Relaxed structures from a DFT study of Ti on Si's site at the Si core of the basal 90° Shockley partial in SiC (P63mc)

They can include metastable forms and reference structures, such as a clean host or a free molecule. Learned potentials proposed many of the starting structures, and made any amorphous part.

The defect in the dipole's cell (C448Si447Ti), relaxed in r2SCAN:
896
Lattice="19.5527 -20.1928 -1.5565 17.7566 20.1928 1.5522 0 0 12.3107" pbc="T T T"
Si 8.973 -2.386 -0.185
C 8.888 -5.503 -0.064
Si 30.37 -2.076 -0.052
C 17.589 -17.96 -0.033
Si 19.379 -17.34 -0.023
C 19.462 -15.448 -0.02
Si 15.957 -14.776 -0.027
Si 21.249 -14.825 -0.018
C 15.981 -12.891 -0.02
C 21.287 -12.924 -0.016
Si 14.214 -12.263 -0.02
Si 19.516 -12.288 -0.016
Si 24.855 -12.314 -0.02
C 14.208 -10.393 -0.016
C 19.521 -10.397 -0.012
C 24.864 -10.404 -0.012
Si 12.431 -9.784 -0.017
Si 17.743 -9.764 -0.012
Si 23.081 -9.765 -0.009
Si 28.433 -9.761 -0.013
C 12.411 -7.911 -0.02
C 17.718 -7.872 -0.008
C 23.068 -7.857 -0.002
C 28.438 -7.831 -0.004
Si 8.882 -7.352 -0.036
Si 14.17 -7.279 -0.012
Si 19.486 -7.244 -0.004
Si 24.848 -7.216 0
Si 30.226 -7.193 -0.012
C 14.128 -5.403 -0.005
C 19.431 -5.354 0.003
C 24.812 -5.312 0.008
C 30.244 -5.263 -0.014
Si 10.643 -4.885 -0.018
Si 5.407 -4.813 -0.024
Si 15.872 -4.747 0
Si 21.196 -4.714 0.006
Si 26.596 -4.653 0.024
Si 32.073 -4.68 -0.017
C 10.652 -3.054 -0.007
C 5.49 -2.927 -0.022
C 15.772 -2.856 0.012
C 21.083 -2.819 0.011
C 32.154 -2.778 -0.029
Si 13.988 -2.252 0.01
Si 3.789 -2.239 0.004
Si 19.266 -2.202 0.012
Si 24.642 -2.161 0.024
C 13.787 -0.365 0.035
C 19.062 -0.316 0.016
C 36.017 -0.3 -0.027
Si 17.247 0.31 0.023
Si 22.554 0.345 0.024
C 26.518 -2.749 0.064
C 4.056 -0.347 0.062
Si 5.934 0.242 0.118
Si 11.993 0.23 0.075
Si 27.776 0.551 0.256
Si 9.408 0.205 1.201
Si 29.971 0.546 1.28
C 8.071 -3.028 1.362
C 8.972 2.096 1.412
C 20.236 -17.98 1.52
C 22.124 -15.468 1.523
C 16.812 -15.428 1.512
Si 23.924 -14.854 1.519
Si 18.59 -14.807 1.517
C 13.331 -12.873 1.518
C 18.627 -12.912 1.522
C 23.956 -12.943 1.521
Si 16.862 -12.276 1.521
Si 22.18 -12.301 1.524
C 11.551 -10.404 1.523
C 16.861 -10.394 1.525
C 22.189 -10.402 1.528
C 27.54 -10.411 1.525
Si 9.773 -9.805 1.521
Si 15.086 -9.771 1.525
Si 20.407 -9.766 1.529
Si 25.759 -9.762 1.529
C 9.764 -7.941 1.51
C 15.062 -7.889 1.526
C 20.385 -7.868 1.534
C 25.755 -7.842 1.537
Si 11.529 -7.322 1.525
Si 16.822 -7.255 1.531
Si 22.16 -7.237 1.538
Si 27.541 -7.192 1.54
C 6.255 -5.457 1.513
C 11.507 -5.461 1.53
C 16.77 -5.37 1.538
C 22.108 -5.343 1.546
Si 8.028 -4.877 1.456
Si 13.24 -4.784 1.533
Si 18.524 -4.727 1.543
Si 29.337 -4.61 1.525
C 2.887 -2.872 1.535
C 13.167 -2.894 1.547
C 29.344 -2.657 1.506
Si 6.372 -2.359 1.523
Si 11.396 -2.309 1.529
Si 33.108 -2.163 1.507
C 1.347 -0.317 1.538
C 33.373 -0.273 1.47
Si 35.171 0.341 1.506
C 3.358 2.193 1.543
C 30.132 2.39 1.503
Si 5.187 2.795 1.54
Si 10.757 2.758 1.517
Si 31.898 2.939 1.506
C 5.253 4.695 1.532
C 10.692 4.661 1.533
C 16.073 4.713 1.549
C 31.945 4.814 1.52
Si 7.06 5.306 1.508
Si 12.474 5.317 1.543
Si 28.438 5.478 1.535
C 7.08 7.228 1.527
C 12.446 7.229 1.543
C 17.801 7.25 1.547
C 23.125 7.275 1.549
C 28.433 7.338 1.534
Si 10.657 7.856 1.539
Si 16.016 7.871 1.546
Si 21.347 7.882 1.548
Si 26.654 7.919 1.544
C 10.658 9.775 1.543
C 16.007 9.767 1.544
C 21.331 9.762 1.543
C 26.645 9.779 1.536
Si 14.229 10.406 1.544
Si 19.56 10.394 1.544
Si 24.868 10.383 1.539
C 14.248 12.314 1.545
C 19.571 12.286 1.542
C 24.865 12.251 1.533
Si 16.038 12.932 1.543
Si 21.347 12.897 1.54
C 16.092 14.826 1.543
C 21.388 14.78 1.539
Si 17.889 15.45 1.543
C 18.003 17.347 1.546
Si 16.255 17.997 1.538
C 27.531 -5.273 1.555
Si 23.881 -4.698 1.551
C 18.411 -2.834 1.55
C 23.768 -2.802 1.562
Si 16.61 -2.216 1.553
Si 21.936 -2.185 1.556
Si 27.432 -2.126 1.622
C 11.157 -0.419 1.595
C 16.395 -0.331 1.57
C 21.705 -0.301 1.556
Si 3.155 0.301 1.559
Si 14.574 0.286 1.59
Si 19.904 0.323 1.556
Ti 25.272 0.383 1.592
C 14.387 2.179 1.556
C 19.737 2.216 1.556
C 24.974 2.379 1.574
Si 16.16 2.822 1.555
Si 21.484 2.857 1.558
Si 26.697 3 1.596
C 21.406 4.743 1.555
C 26.686 4.857 1.568
Si 17.844 5.354 1.551
Si 23.159 5.393 1.557
C 6.747 -0.524 1.754
C 27.176 -0.294 1.836
C 8.278 -0.527 2.468
Si 8.808 -2.358 2.905
C 30.714 -0.204 2.874
C 17.573 -17.962 3.043
Si 8.882 -7.34 3.044
C 8.877 -5.479 3.019
Si 10.616 -4.83 3.05
C 32.138 -2.773 3.049
Si 30.347 -2.074 3.021
Si 32.517 0.378 2.981
C 32.71 2.267 3.042
Si 7.946 2.718 2.97
C 7.959 4.641 3.026
Si 19.368 -17.342 3.054
C 19.456 -15.449 3.057
Si 15.952 -14.782 3.052
Si 21.245 -14.825 3.06
C 15.979 -12.896 3.058
C 21.284 -12.924 3.062
Si 14.212 -12.272 3.06
Si 19.513 -12.29 3.062
Si 24.857 -12.317 3.058
C 14.208 -10.4 3.063
C 19.52 -10.399 3.067
C 24.866 -10.406 3.067
Si 12.434 -9.79 3.061
Si 17.742 -9.766 3.066
Si 23.081 -9.767 3.069
Si 28.432 -9.761 3.066
C 12.418 -7.922 3.058
C 17.717 -7.874 3.07
C 23.066 -7.86 3.076
C 28.437 -7.832 3.077
Si 14.172 -7.28 3.064
Si 19.485 -7.245 3.074
Si 24.846 -7.22 3.079
Si 30.223 -7.191 3.069
C 14.131 -5.404 3.068
C 19.429 -5.356 3.082
C 24.807 -5.32 3.09
C 30.239 -5.261 3.068
Si 5.408 -4.819 3.062
Si 15.872 -4.744 3.077
Si 21.193 -4.715 3.086
Si 26.591 -4.663 3.107
Si 32.066 -4.676 3.061
C 5.495 -2.942 3.069
C 10.574 -2.935 3.058
C 15.77 -2.852 3.088
C 21.076 -2.822 3.095
C 26.501 -2.769 3.142
Si 3.785 -2.249 3.074
Si 13.98 -2.246 3.092
Si 19.262 -2.201 3.092
Si 24.637 -2.168 3.11
C 3.975 -0.351 3.101
C 13.702 -0.364 3.147
C 19.05 -0.316 3.09
C 36.003 -0.3 3.055
Si 5.768 0.239 3.141
Si 0.506 0.321 3.08
Si 17.251 0.311 3.098
Si 22.528 0.347 3.1
C 6.073 2.13 3.063
C 11.667 2.121 3.089
C 17.077 2.204 3.092
C 22.366 2.239 3.102
C 27.545 2.382 3.143
Si 2.492 2.829 3.084
Si 13.458 2.784 3.095
Si 18.833 2.841 3.092
Si 24.095 2.905 3.115
Si 34.489 2.875 3.054
Si 29.287 3.011 3.062
C 13.382 4.683 3.085
C 18.747 4.728 3.089
C 24.042 4.787 3.107
C 29.309 4.862 3.065
Si 9.763 5.279 3.066
Si 15.162 5.336 3.088
Si 20.508 5.369 3.091
Si 25.792 5.441 3.103
Si 31.079 5.447 3.064
C 9.761 7.209 3.076
C 15.125 7.24 3.085
C 20.467 7.259 3.087
C 25.774 7.309 3.087
Si 7.98 7.861 3.07
Si 13.335 7.863 3.084
Si 18.687 7.877 3.085
Si 23.998 7.9 3.086
Si 29.315 7.927 3.075
C 13.331 9.772 3.083
C 18.673 9.764 3.083
C 23.985 9.767 3.079
Si 11.552 10.425 3.082
Si 16.899 10.4 3.082
Si 22.212 10.388 3.081
C 16.917 12.299 3.081
C 22.216 12.269 3.078
C 11.564 12.352 3.085
Si 18.699 12.918 3.081
Si 23.99 12.867 3.072
Si 13.362 12.959 3.082
C 18.751 14.808 3.081
C 13.402 14.861 3.081
Si 20.537 15.426 3.08
Si 15.215 15.472 3.079
C 15.32 17.37 3.075
Si 18.91 17.979 3.085
C 24.298 -0.305 3.172
Si 11.823 0.221 3.191
Si 27.748 0.537 3.438
Si 8.342 0.213 4.291
Si 29.911 0.532 4.392
C 8.057 -3.007 4.495
C 33.319 -0.271 4.548
C 8.8 2.081 4.502
C 20.233 -17.979 4.591
C 22.123 -15.467 4.597
C 16.807 -15.433 4.591
Si 23.923 -14.853 4.593
Si 18.587 -14.81 4.596
C 13.326 -12.887 4.597
C 18.625 -12.914 4.6
C 23.955 -12.943 4.596
Si 16.859 -12.28 4.599
Si 22.18 -12.3 4.601
C 11.552 -10.407 4.598
C 16.86 -10.397 4.604
C 22.189 -10.401 4.607
C 27.539 -10.413 4.602
Si 9.774 -9.807 4.596
Si 15.086 -9.771 4.601
Si 20.407 -9.766 4.606
Si 25.759 -9.762 4.607
C 9.765 -7.944 4.582
C 15.061 -7.888 4.604
C 20.386 -7.867 4.612
C 25.756 -7.841 4.616
Si 11.528 -7.32 4.588
Si 16.822 -7.254 4.609
Si 22.161 -7.235 4.616
Si 27.54 -7.191 4.623
C 6.256 -5.463 4.594
C 11.506 -5.455 4.583
C 16.768 -5.37 4.616
C 22.11 -5.34 4.626
C 27.526 -5.265 4.641
Si 8.02 -4.868 4.555
Si 13.246 -4.795 4.607
Si 18.522 -4.727 4.622
Si 23.885 -4.695 4.636
Si 29.322 -4.6 4.603
C 2.889 -2.866 4.614
C 13.182 -2.915 4.619
C 18.409 -2.834 4.63
C 29.31 -2.622 4.588
Si 11.415 -2.363 4.629
Si 6.376 -2.3 4.605
Si 16.611 -2.216 4.629
Si 21.932 -2.18 4.638
Si 33.1 -2.165 4.58
C 1.362 -0.318 4.626
C 16.409 -0.33 4.637
C 21.665 -0.299 4.628
Si 14.599 0.288 4.649
Si 19.881 0.324 4.632
Si 35.141 0.342 4.582
C 3.372 2.187 4.626
C 14.403 2.182 4.63
C 19.725 2.218 4.633
C 30.127 2.375 4.585
Si 10.688 2.685 4.601
Si 5.207 2.78 4.623
Si 16.168 2.825 4.63
Si 21.471 2.861 4.635
Si 31.885 2.933 4.587
C 10.659 4.62 4.612
C 5.26 4.685 4.612
C 16.077 4.715 4.627
C 21.4 4.747 4.632
C 26.669 4.829 4.646
C 31.94 4.807 4.6
Si 7.068 5.292 4.587
Si 12.457 5.297 4.62
Si 17.847 5.355 4.628
Si 23.149 5.408 4.632
Si 28.432 5.45 4.618
C 7.083 7.219 4.605
C 12.438 7.218 4.62
C 17.803 7.251 4.625
C 23.119 7.285 4.626
C 28.43 7.318 4.614
Si 10.655 7.856 4.616
Si 16.017 7.871 4.623
Si 21.344 7.886 4.625
Si 26.654 7.914 4.622
C 10.658 9.775 4.619
C 16.007 9.767 4.621
C 21.329 9.764 4.621
C 26.645 9.775 4.613
Si 14.23 10.409 4.62
Si 19.558 10.395 4.621
Si 24.869 10.383 4.616
C 14.248 12.317 4.619
C 19.57 12.286 4.62
C 24.867 12.254 4.61
Si 16.038 12.934 4.619
Si 21.346 12.896 4.618
C 16.09 14.829 4.618
C 21.387 14.778 4.617
Si 17.888 15.452 4.619
C 17.999 17.351 4.622
Si 16.247 17.998 4.614
C 23.775 -2.802 4.655
Si 27.351 -2.079 4.691
C 6.596 -0.404 4.683
Si 3.182 0.296 4.657
Si 25.084 0.364 4.687
C 24.964 2.271 4.659
Si 26.676 2.967 4.676
C 11.028 -0.533 4.84
C 26.861 -0.242 4.859
C 9.485 -0.554 5.513
Si 8.974 -2.386 5.97
C 30.617 -0.213 6.011
C 17.583 -17.963 6.117
Si 19.375 -17.342 6.13
C 19.46 -15.45 6.133
Si 15.945 -14.792 6.13
Si 21.248 -14.826 6.137
C 15.974 -12.902 6.136
C 21.286 -12.924 6.14
Si 14.21 -12.27 6.134
Si 19.515 -12.289 6.139
Si 24.855 -12.315 6.136
C 14.206 -10.397 6.138
C 19.52 -10.398 6.144
C 24.865 -10.405 6.145
Si 12.431 -9.785 6.136
Si 17.743 -9.765 6.142
Si 23.083 -9.762 6.146
Si 28.433 -9.765 6.143
C 12.411 -7.912 6.134
C 17.718 -7.873 6.147
Si 8.882 -7.352 6.118
Si 14.17 -7.279 6.143
Si 30.229 -7.203 6.137
C 8.888 -5.503 6.091
C 14.128 -5.402 6.15
C 30.252 -5.285 6.128
Si 10.643 -4.885 6.137
Si 5.407 -4.814 6.131
Si 32.072 -4.683 6.134
C 10.652 -3.054 6.148
C 5.49 -2.927 6.133
C 32.15 -2.777 6.119
Si 30.359 -2.106 6.101
C 36.001 -0.301 6.116
Si 0.496 0.322 6.146
Si 32.48 0.377 6.08
C 11.694 2.122 6.145
C 32.695 2.26 6.125
Si 7.957 2.722 6.089
Si 34.481 2.87 6.135
C 7.962 4.644 6.125
Si 9.764 5.283 6.146
Si 31.067 5.427 6.144
Si 7.98 7.861 6.147
C 15.315 17.373 6.149
C 23.071 -7.853 6.154
C 28.44 -7.839 6.152
Si 19.486 -7.244 6.152
Si 24.854 -7.211 6.158
C 19.429 -5.354 6.16
C 24.822 -5.302 6.172
Si 15.872 -4.746 6.156
Si 21.193 -4.713 6.165
Si 26.609 -4.631 6.2
C 15.773 -2.855 6.167
C 21.074 -2.817 6.176
Si 13.989 -2.252 6.165
Si 3.79 -2.24 6.159
Si 19.259 -2.199 6.173
Si 24.628 -2.131 6.207
C 13.788 -0.364 6.191
C 4.058 -0.347 6.217
C 19.05 -0.314 6.182
C 24.218 -0.274 6.185
Si 11.994 0.23 6.23
Si 17.241 0.311 6.184
Si 22.479 0.344 6.172
C 6.104 2.139 6.179
C 17.073 2.204 6.175
C 22.351 2.241 6.174
C 27.519 2.35 6.228
Si 2.488 2.831 6.157
Si 13.471 2.796 6.159
Si 18.832 2.839 6.174
Si 24.071 2.929 6.175
Si 29.269 2.944 6.152
C 13.387 4.689 6.16
C 18.747 4.727 6.17
C 24.034 4.799 6.167
C 29.299 4.819 6.152
Si 15.165 5.339 6.163
Si 20.508 5.369 6.171
Si 25.788 5.44 6.179
C 9.762 7.211 6.153
C 15.126 7.242 6.162
C 20.467 7.259 6.166
C 25.774 7.308 6.164
Si 13.337 7.862 6.158
Si 18.687 7.877 6.164
Si 23.997 7.899 6.164
Si 29.314 7.923 6.151
C 13.333 9.77 6.157
C 18.673 9.764 6.161
C 23.985 9.767 6.157
Si 11.554 10.42 6.157
Si 16.899 10.4 6.16
Si 22.212 10.387 6.159
C 11.568 12.343 6.157
C 16.916 12.3 6.158
C 22.217 12.268 6.156
Si 18.698 12.919 6.158
Si 23.991 12.864 6.151
Si 13.363 12.957 6.157
C 18.75 14.81 6.157
C 13.404 14.86 6.153
Si 20.537 15.429 6.158
Si 15.214 15.473 6.154
Si 18.911 17.98 6.164
C 26.551 -2.698 6.269
Si 5.935 0.242 6.272
Si 27.164 0.536 6.551
Si 9.408 0.205 7.357
C 8.071 -3.028 7.517
Si 8.028 -4.877 7.611
C 33.36 -0.276 7.609
Si 35.164 0.339 7.649
Si 29.932 0.397 7.631
Si 25.087 0.53 7.612
C 8.972 2.096 7.568
C 20.24 -17.98 7.671
C 22.125 -15.468 7.677
C 16.815 -15.428 7.667
Si 23.925 -14.854 7.673
Si 18.592 -14.806 7.671
C 13.331 -12.874 7.674
C 18.627 -12.911 7.676
C 23.956 -12.943 7.676
Si 16.862 -12.277 7.674
Si 22.181 -12.299 7.679
C 11.551 -10.403 7.675
C 16.861 -10.395 7.678
C 22.191 -10.399 7.684
C 27.541 -10.413 7.68
Si 9.773 -9.804 7.676
Si 15.086 -9.771 7.677
Si 20.408 -9.764 7.683
Si 25.761 -9.762 7.684
C 9.764 -7.94 7.665
C 15.062 -7.889 7.68
C 20.388 -7.865 7.69
C 25.761 -7.841 7.693
Si 11.529 -7.322 7.679
Si 16.822 -7.255 7.686
Si 22.164 -7.232 7.693
Si 27.547 -7.194 7.695
C 6.255 -5.457 7.668
C 11.507 -5.461 7.685
C 16.769 -5.37 7.694
C 22.113 -5.337 7.702
C 27.553 -5.274 7.71
Si 13.24 -4.784 7.688
Si 18.522 -4.727 7.699
Si 23.886 -4.686 7.71
Si 29.379 -4.656 7.684
C 2.886 -2.872 7.689
C 13.167 -2.894 7.703
C 18.407 -2.834 7.71
C 23.769 -2.792 7.728
C 29.451 -2.76 7.675
Si 6.372 -2.359 7.678
Si 11.396 -2.309 7.684
Si 16.608 -2.216 7.71
Si 21.934 -2.181 7.719
Si 33.112 -2.168 7.659
C 1.347 -0.318 7.685
C 16.394 -0.33 7.731
C 21.697 -0.297 7.732
Si 3.155 0.301 7.71
Si 14.573 0.286 7.749
Si 19.898 0.325 7.725
C 3.358 2.192 7.696
C 14.387 2.179 7.713
C 19.733 2.218 7.715
C 30.091 2.291 7.686
C 24.919 2.385 7.727
Si 5.187 2.795 7.694
Si 10.757 2.758 7.673
Si 16.16 2.822 7.712
Si 21.478 2.86 7.717
Si 31.865 2.899 7.673
C 5.253 4.695 7.687
C 10.692 4.661 7.688
C 16.073 4.713 7.706
C 21.403 4.745 7.713
C 26.673 4.847 7.726
C 31.927 4.784 7.681
Si 7.061 5.306 7.663
Si 12.474 5.317 7.698
Si 17.844 5.354 7.707
Si 23.154 5.4 7.715
Si 28.432 5.461 7.689
C 7.08 7.227 7.682
C 12.447 7.228 7.698
C 17.801 7.25 7.703
C 23.123 7.28 7.705
C 28.43 7.325 7.688
Si 10.658 7.855 7.694
Si 16.016 7.871 7.701
Si 21.345 7.884 7.704
Si 26.654 7.917 7.699
C 10.66 9.774 7.697
C 16.007 9.767 7.699
C 21.33 9.763 7.699
C 26.645 9.778 7.691
Si 14.229 10.406 7.697
Si 19.559 10.395 7.699
Si 24.868 10.382 7.695
C 24.865 12.25 7.689
C 14.247 12.315 7.696
C 19.571 12.286 7.697
Si 16.037 12.933 7.696
Si 21.346 12.897 7.695
C 16.089 14.829 7.694
C 21.388 14.779 7.694
Si 17.887 15.451 7.696
C 17.997 17.348 7.698
Si 16.246 17.997 7.688
Si 27.657 -2.1 7.769
C 11.157 -0.419 7.751
Si 26.671 2.991 7.759
C 6.747 -0.524 7.909
C 28.171 -0.247 7.887
C 8.278 -0.527 8.624
Si 8.808 -2.358 9.06
C 30.84 -0.242 9.111
Si 7.946 2.719 9.125
C 17.592 -17.96 9.197
Si 19.379 -17.339 9.208
C 19.462 -15.446 9.21
Si 15.963 -14.772 9.207
Si 21.248 -14.823 9.214
C 15.984 -12.889 9.214
C 21.286 -12.922 9.216
Si 14.216 -12.265 9.212
Si 19.515 -12.287 9.216
Si 24.857 -12.316 9.213
C 14.21 -10.395 9.216
C 19.52 -10.397 9.221
C 24.867 -10.405 9.222
Si 12.434 -9.788 9.214
Si 17.742 -9.764 9.219
Si 23.084 -9.762 9.223
Si 28.434 -9.763 9.221
C 12.417 -7.921 9.213
C 17.717 -7.873 9.224
C 23.074 -7.852 9.23
C 28.441 -7.836 9.232
Si 8.881 -7.339 9.199
Si 14.172 -7.28 9.218
Si 19.486 -7.244 9.229
Si 24.857 -7.209 9.232
Si 30.232 -7.204 9.23
C 8.877 -5.479 9.174
C 14.131 -5.404 9.223
C 19.43 -5.355 9.237
C 24.829 -5.3 9.239
C 30.259 -5.286 9.236
Si 5.408 -4.819 9.217
Si 10.616 -4.829 9.205
Si 15.871 -4.745 9.233
Si 21.193 -4.713 9.242
Si 32.084 -4.692 9.222
Si 26.618 -4.628 9.24
C 5.495 -2.941 9.224
C 10.574 -2.935 9.213
C 15.768 -2.852 9.245
C 32.182 -2.796 9.217
C 26.574 -2.692 9.249
Si 3.784 -2.249 9.229
Si 13.978 -2.246 9.248
Si 19.262 -2.202 9.25
Si 24.686 -2.127 9.23
Si 30.413 -2.105 9.203
C 36.015 -0.301 9.196
C 24.452 -0.241 9.215
Si 0.513 0.321 9.227
Si 22.582 0.355 9.247
Si 32.584 0.367 9.167
C 6.073 2.13 9.218
C 11.666 2.121 9.245
C 32.724 2.262 9.203
Si 2.494 2.829 9.237
Si 34.497 2.875 9.209
Si 29.291 3.008 9.224
C 7.959 4.641 9.181
C 13.382 4.683 9.241
C 18.748 4.728 9.247
C 29.309 4.86 9.221
Si 9.763 5.279 9.222
Si 15.162 5.336 9.244
Si 20.509 5.369 9.25
Si 31.079 5.445 9.221
C 9.762 7.209 9.232
C 15.125 7.24 9.241
C 20.467 7.259 9.244
C 25.774 7.313 9.242
Si 7.981 7.86 9.226
Si 13.336 7.863 9.239
Si 18.687 7.877 9.242
Si 23.997 7.901 9.243
Si 29.315 7.928 9.226
C 13.333 9.77 9.238
C 18.673 9.765 9.238
C 23.984 9.768 9.235
Si 11.553 10.422 9.237
Si 16.899 10.4 9.237
Si 22.212 10.389 9.237
C 11.566 12.347 9.239
C 16.916 12.3 9.235
C 22.216 12.269 9.233
Si 18.698 12.918 9.235
Si 23.989 12.868 9.227
Si 13.363 12.956 9.235
C 18.75 14.808 9.234
C 13.406 14.857 9.231
Si 20.537 15.426 9.234
Si 15.217 15.471 9.233
C 15.323 17.369 9.228
Si 18.909 17.979 9.237
C 21.075 -2.821 9.253
C 3.973 -0.351 9.255
C 13.7 -0.364 9.304
C 19.056 -0.317 9.257
Si 5.767 0.239 9.296
Si 11.822 0.221 9.347
Si 17.254 0.311 9.259
C 17.079 2.204 9.25
C 22.37 2.241 9.259
C 27.546 2.372 9.3
Si 13.458 2.784 9.251
Si 18.836 2.841 9.252
Si 24.086 2.925 9.278
C 24.04 4.798 9.265
Si 25.79 5.447 9.26
Si 27.915 0.559 9.578
Si 8.341 0.213 10.446
Si 30.032 0.56 10.583
C 20.238 -17.978 10.749
C 16.819 -15.425 10.745
Si 23.924 -14.852 10.749
C 9.765 -7.942 10.738
Si 11.527 -7.319 10.743
C 6.256 -5.462 10.75
C 11.506 -5.455 10.738
Si 8.019 -4.868 10.71
C 8.057 -3.006 10.65
C 29.338 -2.622 10.747
Si 33.13 -2.168 10.745
C 33.407 -0.279 10.706
Si 35.187 0.34 10.737
C 8.799 2.081 10.657
C 30.166 2.415 10.749
Si 31.916 2.953 10.746
Si 7.068 5.292 10.742
C 22.125 -15.466 10.752
Si 18.595 -14.805 10.751
C 13.334 -12.867 10.751
C 18.629 -12.91 10.755
C 23.956 -12.942 10.752
Si 16.864 -12.273 10.754
Si 22.181 -12.299 10.755
C 11.552 -10.401 10.753
C 16.862 -10.392 10.758
C 22.19 -10.4 10.761
C 27.54 -10.412 10.757
Si 9.774 -9.804 10.751
Si 15.086 -9.768 10.756
Si 20.408 -9.764 10.761
Si 25.76 -9.76 10.761
C 15.061 -7.886 10.759
C 20.388 -7.865 10.767
C 25.758 -7.839 10.77
Si 16.822 -7.254 10.764
Si 22.164 -7.232 10.77
Si 27.542 -7.187 10.77
C 16.768 -5.37 10.771
C 22.116 -5.337 10.777
C 27.533 -5.258 10.782
Si 13.246 -4.795 10.762
Si 18.522 -4.728 10.776
Si 23.893 -4.688 10.775
Si 29.335 -4.6 10.761
C 2.89 -2.866 10.77
C 13.181 -2.916 10.775
C 18.408 -2.836 10.786
C 23.798 -2.79 10.772
Si 11.414 -2.363 10.784
Si 6.375 -2.3 10.76
Si 16.61 -2.217 10.784
Si 21.952 -2.182 10.783
Si 27.394 -2.081 10.84
C 6.594 -0.403 10.838
C 1.362 -0.317 10.781
C 16.408 -0.331 10.793
C 21.73 -0.298 10.782
Si 3.182 0.297 10.812
Si 14.598 0.288 10.804
Si 19.914 0.325 10.787
Si 25.199 0.386 10.813
C 3.373 2.187 10.781
C 14.403 2.181 10.785
C 19.736 2.217 10.791
C 24.986 2.279 10.803
Si 10.687 2.685 10.756
Si 5.207 2.78 10.778
Si 16.168 2.825 10.787
Si 21.482 2.858 10.796
Si 26.689 2.978 10.828
C 10.659 4.62 10.768
C 5.261 4.685 10.767
C 16.077 4.715 10.782
C 21.404 4.745 10.789
C 26.676 4.839 10.797
C 31.956 4.824 10.756
Si 12.457 5.297 10.775
Si 17.847 5.355 10.784
Si 23.152 5.408 10.794
Si 28.433 5.47 10.766
C 7.083 7.219 10.76
C 12.439 7.218 10.775
C 17.803 7.251 10.781
C 23.12 7.285 10.784
C 28.43 7.333 10.766
Si 10.656 7.856 10.772
Si 16.017 7.872 10.779
Si 21.344 7.886 10.782
Si 26.653 7.92 10.776
C 10.659 9.775 10.775
C 16.008 9.767 10.776
C 21.329 9.764 10.776
C 26.644 9.779 10.769
Si 14.23 10.408 10.776
Si 19.558 10.395 10.777
Si 24.868 10.385 10.772
C 14.248 12.316 10.775
C 19.57 12.286 10.774
C 24.866 12.255 10.766
Si 16.038 12.932 10.774
Si 21.345 12.897 10.773
C 16.091 14.827 10.772
C 21.386 14.778 10.772
Si 17.889 15.451 10.774
C 18.003 17.349 10.776
Si 16.253 17.997 10.768
C 11.026 -0.533 10.995
C 26.991 -0.231 10.975
C 9.484 -0.554 11.668
C 30.791 -0.213 12.129
Si 32.573 0.376 12.224
Si 7.957 2.722 12.245
C 24.322 -0.301 12.28
Si 0.505 0.323 12.308
C 6.103 2.139 12.335
C 11.693 2.122 12.3
C 17.076 2.203 12.329
C 22.376 2.237 12.332
C 32.729 2.27 12.278
Si 2.491 2.833 12.313
Si 13.47 2.796 12.314
Si 18.836 2.838 12.329
Si 24.104 2.905 12.337
Si 34.504 2.878 12.289
Si 29.299 3.028 12.29
C 7.962 4.644 12.281
C 13.386 4.689 12.315
C 18.748 4.727 12.324
C 24.045 4.787 12.324
C 29.313 4.876 12.298
Si 9.763 5.283 12.301
Si 15.165 5.34 12.318
Si 20.509 5.368 12.326
Si 25.794 5.442 12.334
Si 31.085 5.456 12.295
C 9.762 7.211 12.309
C 15.126 7.242 12.317
C 20.467 7.258 12.321
C 25.775 7.311 12.318
Si 7.98 7.861 12.303
Si 13.337 7.862 12.313
Si 18.687 7.876 12.32
Si 23.998 7.9 12.32
Si 29.316 7.932 12.305
C 13.333 9.77 12.314
C 18.673 9.764 12.316
C 23.985 9.768 12.313
Si 11.554 10.42 12.316
Si 16.899 10.4 12.315
Si 22.212 10.388 12.314
C 11.569 12.341 12.322
C 16.916 12.299 12.314
C 22.216 12.268 12.311
Si 18.698 12.918 12.314
Si 23.99 12.865 12.306
Si 13.365 12.954 12.317
C 18.751 14.809 12.313
C 13.411 14.853 12.317
Si 20.537 15.429 12.314
Si 15.222 15.468 12.314
C 15.335 17.365 12.311
Si 18.912 17.98 12.319
C 27.553 2.402 12.375
